Relaxed structures: Fd-3m TiW(100) [bcc (100)] on Fm-3m TiC(100)

1 cell of TiW(100) on 2 of TiC(100), with [01-1] along [001]; the film is strained by −3.5% and −3.5% in the plane and +4.2% along its normal. The learned potential PET-MAD placed the film on the substrate, for up to three pairs of terminations. DFT then relaxed up to 6 Å on each side of the interface, with the rest of the substrate held and the rest of the film rigid, and the same atoms of each slab alone.

The strained slab of Fd-3m TiW(100) [bcc (100)] alone (8 Ti and 8 W atoms), relaxed in r2SCAN+rVV10:
16
Lattice="3.0589 3.0589 0 -3.0589 3.0589 0 0 0 25.6" pbc="T T F"
Ti -1.524 1.528 6.993
W -1.519 4.591 7.237
W -3.05 3.06 8.676
Ti 0.008 3.059 8.654
W -1.52 1.53 10.298
Ti -1.52 4.589 10.284
Ti -3.05 3.06 11.968
W 0.009 3.06 11.988
Ti -1.521 1.531 13.62
W -1.52 4.59 13.62
W -3.049 3.059 15.25
Ti 0.009 3.06 15.279
W -1.518 1.529 16.901
Ti -1.52 4.586 16.91
W 0.016 3.062 18.344
Ti -3.05 3.058 18.608
